Relaxed structures: Cmmm Nb5B6(010) on P42/mnm GeO2(100)

6 cells of Nb5B6(010) on 5 of GeO2(100), with [10-2] along [012]; the film is strained by +2.6% and −1.2% in the plane and −0.1% along its normal. The learned potential PET-MAD placed the film on the substrate, for up to three pairs of terminations. DFT then relaxed up to 6 Å on each side of the interface, with the rest of the substrate held and the rest of the film rigid, and the same atoms of each slab alone.

The interface (72 B, 40 Ge, 60 Nb and 80 O atoms), relaxed in r2SCAN+rVV10:
252
Lattice="-5.7505 4.3996 0 -2.8753 -8.7991 0 0 0 53.76" pbc="T T F"
O -2.876 -7.196 6.985
O -5.751 -2.797 6.985
O -2.876 -2.797 6.985
O -5.751 1.603 6.985
O -2.876 1.603 6.985
Ge -4.314 -6.675 7.957
Ge -7.189 -2.275 7.957
Ge -4.314 -2.275 7.957
Ge -1.438 -2.275 7.957
Ge -4.314 2.125 7.957
O -5.75 -5.596 8.727
O -2.875 -5.596 8.727
O -5.75 -1.196 8.727
O -2.875 -1.196 8.727
O -5.75 3.203 8.727
O -7.188 -3.476 9.341
O -4.313 -3.476 9.341
O -1.438 -3.476 9.341
O -4.313 0.923 9.341
O -1.438 0.923 9.341
Ge -2.875 -8.797 10.155
Ge -5.75 -4.397 10.155
Ge -2.875 -4.397 10.155
Ge -5.75 0.002 10.155
Ge -2.875 0.002 10.155
O -7.188 -5.254 11
O -4.312 -5.254 11
O -7.188 -0.855 11
O -4.312 -0.855 11
O -1.437 -0.855 11
O -2.875 -7.454 11.507
O -5.751 -3.055 11.507
O -2.875 -3.055 11.507
O -5.751 1.345 11.507
O -2.875 1.345 11.507
Ge -4.313 -6.599 12.358
Ge -7.188 -2.2 12.358
Ge -4.313 -2.2 12.358
Ge -1.438 -2.2 12.358
Ge -4.313 2.2 12.358
O -5.75 -5.744 13.214
O -2.875 -5.744 13.214
O -5.75 -1.344 13.214
O -2.875 -1.344 13.214
O -5.75 3.055 13.214
O -7.188 -3.544 13.702
O -4.313 -3.544 13.702
O -1.438 -3.544 13.702
O -4.313 0.856 13.702
O -1.438 0.856 13.702
Ge -5.75 -4.4 14.558
Ge -2.875 -4.4 14.558
Ge -5.75 0 14.558
Ge -2.875 0 14.558
Ge 0 0 14.558
O -7.188 -5.255 15.414
O -4.313 -5.255 15.414
O -7.188 -0.856 15.414
O -4.313 -0.856 15.414
O -1.438 -0.856 15.414
O -2.875 -7.455 15.902
O -5.75 -3.055 15.902
O -2.875 -3.055 15.902
O -5.75 1.344 15.902
O -2.875 1.344 15.902
Ge -4.313 -6.599 16.758
Ge -7.188 -2.2 16.758
Ge -4.313 -2.2 16.758
Ge -1.438 -2.2 16.758
Ge -4.313 2.2 16.758
O -5.75 -5.744 17.613
O -2.875 -5.744 17.613
O -5.75 -1.344 17.613
O -2.875 -1.344 17.613
O -5.75 3.055 17.613
O -7.188 -3.544 18.102
O -4.313 -3.544 18.102
O -1.438 -3.544 18.102
O -4.313 0.856 18.102
O -1.438 0.856 18.102
Ge -5.75 -4.4 18.958
Ge -2.875 -4.4 18.958
Ge -5.75 0 18.958
Ge -2.875 0 18.958
Ge 0 0 18.958
O -7.197 -5.24 19.82
O -4.312 -5.245 19.819
O -4.317 -0.851 19.827
O -7.182 -0.846 19.831
O -1.435 -0.845 19.819
O -2.87 -7.423 20.243
O -5.734 -3.047 20.297
O -2.884 -3.042 20.285
O -5.737 1.359 20.303
O -2.896 1.354 20.274
Ge -4.314 -6.609 21.126
Ge -1.437 -2.187 21.147
Ge -7.191 -2.233 21.153
Ge -4.301 -2.208 21.168
Ge -4.317 2.212 21.154
O -5.758 -5.769 21.996
O -2.861 -1.353 22.024
O -2.863 -5.798 22.057
O -5.739 -1.401 22.065
O -5.767 3.016 22.072
O -7.216 -3.644 22.393
O -1.435 -3.626 22.365
O -1.453 0.835 22.366
O -4.306 -3.614 22.527
O -4.301 0.833 22.571
Ge -5.779 -4.435 23.342
Ge -2.825 -4.371 23.327
Ge -5.772 0.005 23.33
Ge -2.916 -8.746 23.37
Ge -2.834 0.025 23.39
O -7.09 -5.336 24.336
O -4.713 -5.608 24.411
O -3.673 -1.557 24.432
O -6.051 -3.023 24.529
O -1.074 -2.225 24.54
Nb -1.928 -0.808 25.81
Nb -3.406 -5.103 25.922
Nb -7.56 -3.705 25.892
Nb -4.771 -2.166 25.876
Nb -6.322 0.912 25.895
Nb -3.262 2.373 25.866
B -4.047 -7.346 26.739
B -4.073 0.109 26.746
B -2.667 -2.921 26.83
B -6.966 -1.403 26.754
B -5.493 -4.364 26.889
B -5.502 2.998 26.852
B -2.639 -6.551 27.691
B -5.515 -0.68 27.705
B -2.638 0.788 27.7
B -6.945 -5.105 27.773
B -4.07 -3.636 27.776
B -1.205 -2.145 27.786
Nb -4.785 -5.843 28.514
Nb -1.909 -4.356 28.509
Nb -6.238 -2.892 28.493
Nb -3.361 -1.405 28.474
Nb -0.489 0.047 28.498
Nb -4.795 1.509 28.494
Nb -2.634 -6.564 30.328
Nb -6.946 -5.094 30.328
Nb -4.071 -3.628 30.331
Nb -1.199 -2.158 30.33
Nb -5.503 -0.695 30.327
Nb -2.635 0.773 30.326
B -4.79 -5.827 31.058
B -1.915 -4.36 31.058
B -6.228 -2.894 31.058
B -3.353 -1.427 31.058
B -0.478 0.039 31.058
B -4.791 1.506 31.058
B -3.352 -5.093 32.023
B -7.665 -3.627 32.023
B -4.79 -2.16 32.023
B -1.915 -0.694 32.023
B -6.228 0.773 32.023
B -3.352 2.239 32.023
Nb -4.071 -7.294 32.921
Nb -5.508 -4.361 32.921
Nb -2.633 -2.894 32.921
Nb -6.946 -1.428 32.921
Nb -4.071 0.039 32.921
Nb -5.508 2.972 32.921
B -3.352 -5.094 33.82
B -7.665 -3.628 33.82
B -4.79 -2.161 33.82
B -1.915 -0.695 33.82
B -6.228 0.772 33.82
B -3.352 2.239 33.82
B -4.79 -5.827 34.785
B -1.915 -4.36 34.785
B -6.228 -2.894 34.785
B -3.352 -1.427 34.785
B -0.477 0.039 34.785
B -4.79 1.506 34.785
Nb -2.634 -6.56 35.52
Nb -6.947 -5.094 35.52
Nb -4.071 -3.627 35.52
Nb -1.196 -2.161 35.52
Nb -5.509 -0.694 35.52
Nb -2.634 0.772 35.52
Nb -4.791 -5.827 37.341
Nb -1.915 -4.36 37.341
Nb -6.228 -2.894 37.341
Nb -3.353 -1.427 37.341
Nb -0.478 0.04 37.341
Nb -4.791 1.506 37.341
B -2.634 -6.56 38.081
B -6.947 -5.094 38.081
B -4.072 -3.627 38.081
B -1.196 -2.161 38.081
B -5.509 -0.694 38.081
B -2.634 0.772 38.081
B -4.071 -7.293 39.128
B -5.509 -4.36 39.128
B -2.633 -2.893 39.128
B -6.946 -1.427 39.128
B -4.071 0.04 39.128
B -5.509 2.973 39.128
Nb -3.353 -5.094 39.868
Nb -7.666 -3.627 39.868
Nb -4.79 -2.161 39.868
Nb -1.915 -0.694 39.868
Nb -6.228 0.772 39.868
Nb -3.353 2.239 39.868
Nb -4.072 -7.293 41.69
Nb -5.509 -4.36 41.69
Nb -2.634 -2.893 41.69
Nb -6.947 -1.427 41.69
Nb -4.072 0.04 41.69
Nb -5.509 2.973 41.69
B -3.354 -5.094 42.422
B -7.667 -3.627 42.422
B -4.792 -2.161 42.422
B -1.917 -0.694 42.422
B -6.23 0.772 42.422
B -3.354 2.239 42.422
B -4.793 -5.828 43.378
B -1.918 -4.362 43.378
B -6.231 -2.895 43.378
B -3.355 -1.428 43.378
B -0.48 0.038 43.378
B -4.793 1.505 43.378
Nb -2.636 -6.563 44.275
Nb -6.949 -5.097 44.275
Nb -4.074 -3.63 44.275
Nb -1.198 -2.163 44.275
Nb -5.511 -0.697 44.275
Nb -2.636 0.769 44.275
B -4.792 -5.829 45.167
B -1.917 -4.362 45.167
B -6.23 -2.896 45.167
B -3.355 -1.429 45.167
B -0.479 0.037 45.167
B -4.792 1.504 45.167
B -3.355 -5.098 46.117
B -7.668 -3.632 46.117
B -4.793 -2.166 46.117
B -1.917 -0.699 46.117
B -6.23 0.768 46.117
B -3.355 2.234 46.117
Nb -4.074 -7.296 46.81
Nb -5.511 -4.363 46.81
Nb -2.636 -2.896 46.81
Nb -6.949 -1.43 46.81
Nb -4.074 0.037 46.81
Nb -5.511 2.97 46.81

The strained slab of Cmmm Nb5B6(010) alone (72 B and 60 Nb atoms), relaxed in r2SCAN+rVV10:
132
Lattice="-5.7505 4.3996 0 -2.8753 -8.7991 0 0 0 34.56" pbc="T T F"
Nb -3.397 -5.115 6.887
Nb -7.709 -3.649 6.887
Nb -4.834 -2.182 6.887
Nb -1.959 -0.716 6.887
Nb -6.272 0.751 6.887
Nb -3.397 2.217 6.887
B -4.115 -7.315 7.601
B -5.553 -4.382 7.601
B -2.678 -2.916 7.601
B -6.99 -1.449 7.601
B -4.115 0.017 7.601
B -5.553 2.95 7.601
B -2.677 -6.582 8.599
B -6.99 -5.115 8.599
B -4.115 -3.649 8.599
B -1.24 -2.182 8.599
B -5.553 -0.715 8.599
B -2.677 0.751 8.599
Nb -4.834 -5.848 9.344
Nb -1.958 -4.382 9.344
Nb -6.271 -2.915 9.344
Nb -3.396 -1.449 9.344
Nb -0.521 0.018 9.344
Nb -4.834 1.484 9.344
Nb -2.677 -6.582 11.194
Nb -6.99 -5.115 11.194
Nb -4.115 -3.649 11.194
Nb -1.239 -2.182 11.194
Nb -5.552 -0.716 11.194
Nb -2.677 0.751 11.194
B -4.834 -5.848 11.91
B -1.958 -4.381 11.91
B -6.271 -2.915 11.91
B -3.396 -1.448 11.91
B -0.521 0.018 11.91
B -4.834 1.485 11.91
B -3.396 -5.115 12.875
B -7.708 -3.648 12.875
B -4.833 -2.182 12.875
B -1.958 -0.715 12.875
B -6.271 0.751 12.875
B -3.396 2.218 12.875
Nb -4.114 -7.315 13.773
Nb -5.551 -4.382 13.773
Nb -2.676 -2.916 13.773
Nb -6.989 -1.449 13.773
Nb -4.114 0.017 13.773
Nb -5.551 2.95 13.773
B -3.395 -5.115 14.672
B -7.708 -3.649 14.672
B -4.833 -2.182 14.672
B -1.958 -0.716 14.672
B -6.271 0.751 14.672
B -3.395 2.217 14.672
B -4.833 -5.848 15.636
B -1.958 -4.381 15.636
B -6.271 -2.915 15.636
B -3.396 -1.448 15.636
B -0.52 0.018 15.636
B -4.833 1.485 15.636
Nb -2.677 -6.582 16.371
Nb -6.99 -5.115 16.371
Nb -4.115 -3.649 16.371
Nb -1.239 -2.182 16.371
Nb -5.552 -0.715 16.371
Nb -2.677 0.751 16.371
Nb -4.834 -5.848 18.192
Nb -1.958 -4.381 18.192
Nb -6.271 -2.915 18.192
Nb -3.396 -1.448 18.192
Nb -0.521 0.018 18.192
Nb -4.834 1.485 18.192
B -2.677 -6.582 18.933
B -6.99 -5.115 18.933
B -4.115 -3.649 18.933
B -1.239 -2.182 18.933
B -5.552 -0.716 18.933
B -2.677 0.751 18.933
B -4.114 -7.314 19.98
B -5.552 -4.381 19.98
B -2.676 -2.914 19.98
B -6.989 -1.448 19.98
B -4.114 0.019 19.98
B -5.552 2.952 19.98
Nb -3.396 -5.115 20.72
Nb -7.709 -3.649 20.72
Nb -4.834 -2.182 20.72
Nb -1.958 -0.715 20.72
Nb -6.271 0.751 20.72
Nb -3.396 2.217 20.72
Nb -4.115 -7.314 22.541
Nb -5.553 -4.381 22.541
Nb -2.677 -2.915 22.541
Nb -6.99 -1.448 22.541
Nb -4.115 0.018 22.541
Nb -5.553 2.951 22.541
B -3.398 -5.115 23.273
B -7.71 -3.649 23.273
B -4.835 -2.182 23.273
B -1.96 -0.715 23.273
B -6.273 0.751 23.273
B -3.398 2.217 23.273
B -4.836 -5.849 24.229
B -1.961 -4.383 24.229
B -6.274 -2.916 24.229
B -3.398 -1.45 24.229
B -0.523 0.017 24.229
B -4.836 1.483 24.229
Nb -2.679 -6.584 25.127
Nb -6.992 -5.118 25.127
Nb -4.117 -3.651 25.127
Nb -1.242 -2.185 25.127
Nb -5.554 -0.718 25.127
Nb -2.679 0.748 25.127
B -4.835 -5.85 26.019
B -1.96 -4.384 26.019
B -6.273 -2.917 26.019
B -3.398 -1.451 26.019
B -0.522 0.016 26.019
B -4.835 1.482 26.019
B -3.398 -5.12 26.969
B -7.711 -3.653 26.969
B -4.836 -2.187 26.969
B -1.961 -0.72 26.969
B -6.274 0.746 26.969
B -3.398 2.213 26.969
Nb -4.117 -7.317 27.662
Nb -5.554 -4.384 27.662
Nb -2.679 -2.918 27.662
Nb -6.992 -1.451 27.662
Nb -4.117 0.015 27.662
Nb -5.554 2.949 27.662

The interface (72 B, 40 Ge, 60 Nb and 80 O atoms), relaxed in r2SCAN+rVV10:
252
Lattice="-5.7505 4.3996 0 -2.8753 -8.7991 0 0 0 53.76" pbc="T T F"
O -2.876 -7.196 6.995
O -5.751 -2.797 6.995
O -2.876 -2.797 6.995
O -5.751 1.603 6.995
O -2.876 1.603 6.995
Ge -4.314 -6.675 7.968
Ge -7.189 -2.275 7.968
Ge -4.314 -2.275 7.968
Ge -1.438 -2.275 7.968
Ge -4.314 2.125 7.968
O -5.75 -5.596 8.738
O -2.875 -5.596 8.738
O -5.75 -1.196 8.738
O -2.875 -1.196 8.738
O -5.75 3.203 8.738
O -7.188 -3.476 9.352
O -4.313 -3.476 9.352
O -1.438 -3.476 9.352
O -4.313 0.923 9.352
O -1.438 0.923 9.352
Ge -2.875 -8.797 10.166
Ge -5.75 -4.397 10.166
Ge -2.875 -4.397 10.166
Ge -5.75 0.002 10.166
Ge -2.875 0.002 10.166
O -7.188 -5.254 11.011
O -4.312 -5.254 11.011
O -7.188 -0.855 11.011
O -4.312 -0.855 11.011
O -1.437 -0.855 11.011
O -2.875 -7.454 11.518
O -5.751 -3.055 11.518
O -2.875 -3.055 11.518
O -5.751 1.345 11.518
O -2.875 1.345 11.518
Ge -4.313 -6.599 12.369
Ge -7.188 -2.2 12.369
Ge -4.313 -2.2 12.369
Ge -1.438 -2.2 12.369
Ge -4.313 2.2 12.369
O -5.75 -5.744 13.225
O -2.875 -5.744 13.225
O -5.75 -1.344 13.225
O -2.875 -1.344 13.225
O -5.75 3.055 13.225
O -7.188 -3.544 13.713
O -4.313 -3.544 13.713
O -1.438 -3.544 13.713
O -4.313 0.856 13.713
O -1.438 0.856 13.713
Ge -5.75 -4.4 14.569
Ge -2.875 -4.4 14.569
Ge -5.75 0 14.569
Ge -2.875 0 14.569
Ge 0 0 14.569
O -7.188 -5.255 15.425
O -4.313 -5.255 15.425
O -7.188 -0.856 15.425
O -4.313 -0.856 15.425
O -1.438 -0.856 15.425
O -2.875 -7.455 15.913
O -5.75 -3.055 15.913
O -2.875 -3.055 15.913
O -5.75 1.344 15.913
O -2.875 1.344 15.913
Ge -4.313 -6.599 16.769
Ge -7.188 -2.2 16.769
Ge -4.313 -2.2 16.769
Ge -1.438 -2.2 16.769
Ge -4.313 2.2 16.769
O -5.75 -5.744 17.624
O -2.875 -5.744 17.624
O -5.75 -1.344 17.624
O -2.875 -1.344 17.624
O -5.75 3.055 17.624
O -7.188 -3.544 18.113
O -4.313 -3.544 18.113
O -1.438 -3.544 18.113
O -4.313 0.856 18.113
O -1.438 0.856 18.113
Ge -5.75 -4.4 18.968
Ge -2.875 -4.4 18.968
Ge -5.75 0 18.968
Ge -2.875 0 18.968
Ge 0 0 18.968
O -7.184 -5.248 19.827
O -4.321 -5.241 19.829
O -1.441 -0.854 19.838
O -7.187 -0.846 19.829
O -4.306 -0.845 19.842
O -5.747 -3.021 20.249
O -2.906 -7.444 20.281
O -2.857 -3.047 20.304
O -5.756 1.356 20.303
O -2.864 1.358 20.319
Ge -7.195 -2.214 21.128
Ge -4.324 -6.58 21.169
Ge -4.314 -2.231 21.156
Ge -1.426 -2.216 21.181
Ge -4.309 2.216 21.166
O -2.882 -5.771 22.001
O -5.738 3.041 22.039
O -5.77 -5.773 22.091
O -5.744 -1.412 22.065
O -2.863 -1.405 22.079
O -7.207 -3.57 22.376
O -4.327 -3.65 22.378
O -4.319 0.773 22.386
O -1.429 -3.625 22.539
O -1.426 0.829 22.587
Ge -2.908 -4.446 23.348
Ge -5.707 0.001 23.349
Ge -2.902 0.004 23.336
Ge -8.585 -4.383 23.393
Ge -5.774 -4.287 23.385
O -4.244 -5.362 24.323
O -1.868 -5.611 24.418
O -0.833 -1.541 24.435
O -3.171 -3.037 24.529
O -3.971 2.183 24.549
Nb -4.814 3.582 25.816
Nb -3.273 -6.42 25.857
Nb -4.752 -3.716 25.868
Nb -1.919 -2.176 25.877
Nb -6.292 -0.692 25.947
Nb -3.458 0.916 25.901
B -6.942 -2.96 26.733
B -5.522 -5.812 26.835
B -4.106 -1.407 26.768
B -1.223 0.114 26.757
B -5.567 1.466 26.826
B -2.638 -4.368 26.887
B -2.654 -8.01 27.628
B -5.534 -2.159 27.624
B -2.651 -0.693 27.64
B -4.094 -5.111 27.682
B -1.21 -3.652 27.694
B -4.1 2.248 27.706
Nb -4.818 -7.296 28.589
Nb -1.934 -5.862 28.604
Nb -6.26 -4.365 28.584
Nb -3.384 -2.903 28.595
Nb -0.496 -1.41 28.566
Nb -4.795 0.034 28.607
B -2.653 -8.03 29.469
B -4.095 -5.1 29.49
B -1.217 -3.623 29.494
B -5.53 -2.165 29.469
B -2.654 -0.701 29.474
B -4.096 2.242 29.491
B -1.215 0.034 30.447
B -5.529 -5.829 30.459
B -2.654 -4.367 30.455
B -6.966 -2.9 30.458
B -4.09 -1.431 30.454
B -5.531 1.51 30.459
Nb -3.372 -6.564 31.184
Nb -7.685 -5.098 31.184
Nb -4.809 -3.631 31.184
Nb -1.934 -2.165 31.184
Nb -6.247 -0.698 31.184
Nb -3.372 0.768 31.184
Nb -5.529 -5.831 33.005
Nb -2.654 -4.364 33.005
Nb -6.966 -2.898 33.005
Nb -4.091 -1.431 33.005
Nb -1.216 0.035 33.005
Nb -5.529 1.502 33.005
B -3.372 -6.564 33.745
B -7.685 -5.098 33.745
B -4.81 -3.631 33.745
B -1.934 -2.165 33.745
B -6.247 -0.698 33.745
B -3.372 0.768 33.745
B -4.809 -7.297 34.792
B -1.934 -5.83 34.792
B -6.247 -4.364 34.792
B -3.372 -2.897 34.792
B -0.496 -1.431 34.792
B -4.809 0.036 34.792
Nb -2.653 -8.031 35.533
Nb -4.091 -5.098 35.533
Nb -1.216 -3.631 35.533
Nb -5.529 -2.165 35.533
Nb -2.653 -0.698 35.533
Nb -4.091 2.235 35.533
Nb -4.81 -7.297 37.354
Nb -1.935 -5.831 37.354
Nb -6.247 -4.364 37.354
Nb -3.372 -2.898 37.354
Nb -0.497 -1.431 37.354
Nb -4.81 0.035 37.354
B -2.653 -8.031 38.089
B -4.091 -5.098 38.089
B -1.216 -3.631 38.089
B -5.529 -2.165 38.089
B -2.653 -0.698 38.089
B -4.091 2.235 38.089
B -5.528 -5.831 39.054
B -2.653 -4.364 39.054
B -6.966 -2.898 39.054
B -4.09 -1.431 39.054
B -1.215 0.035 39.054
B -5.528 1.502 39.054
Nb -3.371 -6.565 39.952
Nb -7.684 -5.098 39.952
Nb -4.809 -3.632 39.952
Nb -1.934 -2.165 39.952
Nb -6.246 -0.699 39.952
Nb -3.371 0.768 39.952
B -5.528 -5.831 40.851
B -2.653 -4.365 40.851
B -6.966 -2.898 40.851
B -4.09 -1.432 40.851
B -1.215 0.035 40.851
B -5.528 1.501 40.851
B -2.653 -8.031 41.816
B -4.09 -5.098 41.816
B -1.215 -3.631 41.816
B -5.528 -2.164 41.816
B -2.653 -0.698 41.816
B -4.09 2.235 41.816
Nb -4.809 -7.297 42.541
Nb -1.934 -5.831 42.541
Nb -6.247 -4.364 42.541
Nb -3.371 -2.898 42.541
Nb -0.496 -1.431 42.541
Nb -4.809 0.035 42.541
Nb -2.651 -8.033 44.361
Nb -4.089 -5.1 44.361
Nb -1.214 -3.634 44.361
Nb -5.527 -2.167 44.361
Nb -2.651 -0.701 44.361
Nb -4.089 2.232 44.361
B -4.809 -7.299 45.102
B -1.934 -5.833 45.102
B -6.247 -4.366 45.102
B -3.371 -2.9 45.102
B -0.496 -1.433 45.102
B -4.809 0.033 45.102
B -3.373 -6.571 46.105
B -7.686 -5.104 46.105
B -4.81 -3.638 46.105
B -1.935 -2.171 46.105
B -6.248 -0.705 46.105
B -3.373 0.762 46.105
Nb -5.53 -5.835 46.827
Nb -2.654 -4.368 46.827
Nb -6.967 -2.902 46.827
Nb -4.092 -1.435 46.827
Nb -1.217 0.031 46.827
Nb -5.53 1.498 46.827

The strained slab of Cmmm Nb5B6(010) alone (72 B and 60 Nb atoms), relaxed in r2SCAN+rVV10:
132
Lattice="-5.7505 4.3996 0 -2.8753 -8.7991 0 0 0 34.56" pbc="T T F"
Nb -3.38 -6.581 6.883
Nb -4.818 -3.648 6.883
Nb -1.943 -2.182 6.883
Nb -6.256 -0.715 6.883
Nb -3.38 0.751 6.883
Nb -4.818 3.684 6.883
B -5.537 -5.848 7.566
B -2.662 -4.381 7.566
B -6.974 -2.915 7.566
B -4.099 -1.448 7.566
B -1.224 0.018 7.566
B -5.537 1.485 7.566
B -2.662 -8.048 8.489
B -4.099 -5.115 8.489
B -1.224 -3.648 8.489
B -5.537 -2.182 8.489
B -2.662 -0.715 8.489
B -4.099 2.218 8.489
Nb -1.943 -5.848 9.429
Nb -6.256 -4.381 9.429
Nb -3.38 -2.915 9.429
Nb -0.505 -1.448 9.429
Nb -4.818 0.018 9.429
Nb -1.943 1.485 9.429
B -2.662 -8.048 10.319
B -4.099 -5.115 10.319
B -1.224 -3.648 10.319
B -5.537 -2.182 10.319
B -2.662 -0.715 10.319
B -4.099 2.218 10.319
B -5.537 -5.848 11.28
B -2.662 -4.381 11.28
B -6.974 -2.915 11.28
B -4.099 -1.448 11.28
B -1.224 0.018 11.28
B -5.537 1.485 11.28
Nb -3.38 -6.581 12.019
Nb -4.818 -3.648 12.019
Nb -1.943 -2.182 12.019
Nb -6.255 -0.715 12.019
Nb -3.38 0.751 12.019
Nb -4.818 3.684 12.019
Nb -5.537 -5.847 13.84
Nb -2.662 -4.381 13.84
Nb -6.975 -2.914 13.84
Nb -4.1 -1.448 13.84
Nb -1.224 0.019 13.84
Nb -5.537 1.485 13.84
B -3.381 -6.581 14.58
B -4.818 -3.648 14.58
B -1.943 -2.182 14.58
B -6.256 -0.715 14.58
B -3.381 0.751 14.58
B -4.818 3.684 14.58
B -1.942 -5.847 15.627
B -6.255 -4.38 15.627
B -3.38 -2.914 15.627
B -0.505 -1.447 15.627
B -4.818 0.019 15.627
B -1.942 1.486 15.627
Nb -2.662 -8.048 16.367
Nb -4.099 -5.115 16.367
Nb -1.224 -3.648 16.367
Nb -5.537 -2.182 16.367
Nb -2.662 -0.715 16.367
Nb -4.099 2.218 16.367
Nb -1.943 -5.847 18.189
Nb -6.256 -4.381 18.189
Nb -3.381 -2.914 18.189
Nb -0.505 -1.448 18.189
Nb -4.818 0.019 18.189
Nb -1.943 1.485 18.189
B -2.662 -8.047 18.924
B -4.099 -5.114 18.924
B -1.224 -3.648 18.924
B -5.537 -2.181 18.924
B -2.662 -0.715 18.924
B -4.099 2.218 18.924
B -5.537 -5.847 19.889
B -2.661 -4.381 19.889
B -6.974 -2.914 19.889
B -4.099 -1.448 19.889
B -1.224 0.019 19.889
B -5.537 1.485 19.889
Nb -3.38 -6.582 20.787
Nb -4.817 -3.648 20.787
Nb -1.942 -2.182 20.787
Nb -6.255 -0.715 20.787
Nb -3.38 0.751 20.787
Nb -4.817 3.684 20.787
B -5.536 -5.848 21.686
B -2.661 -4.381 21.686
B -6.974 -2.915 21.686
B -4.099 -1.448 21.686
B -1.224 0.018 21.686
B -5.536 1.485 21.686
B -2.661 -8.047 22.651
B -4.099 -5.114 22.651
B -1.224 -3.648 22.651
B -5.537 -2.181 22.651
B -2.661 -0.715 22.651
B -4.099 2.218 22.651
Nb -1.942 -5.847 23.376
Nb -6.255 -4.381 23.376
Nb -3.38 -2.914 23.376
Nb -0.504 -1.448 23.376
Nb -4.817 0.019 23.376
Nb -1.942 1.485 23.376
Nb -2.66 -8.05 25.196
Nb -4.097 -5.117 25.196
Nb -1.222 -3.65 25.196
Nb -5.535 -2.184 25.196
Nb -2.66 -0.717 25.196
Nb -4.097 2.216 25.196
B -1.942 -5.849 25.937
B -6.255 -4.383 25.937
B -3.38 -2.916 25.937
B -0.505 -1.45 25.937
B -4.817 0.017 25.937
B -1.942 1.483 25.937
B -3.381 -6.587 26.94
B -4.819 -3.654 26.94
B -1.943 -2.188 26.94
B -6.256 -0.721 26.94
B -3.381 0.745 26.94
B -4.819 3.678 26.94
Nb -5.538 -5.851 27.662
Nb -2.663 -4.385 27.662
Nb -6.976 -2.918 27.662
Nb -4.1 -1.452 27.662
Nb -1.225 0.015 27.662
Nb -5.538 1.481 27.662
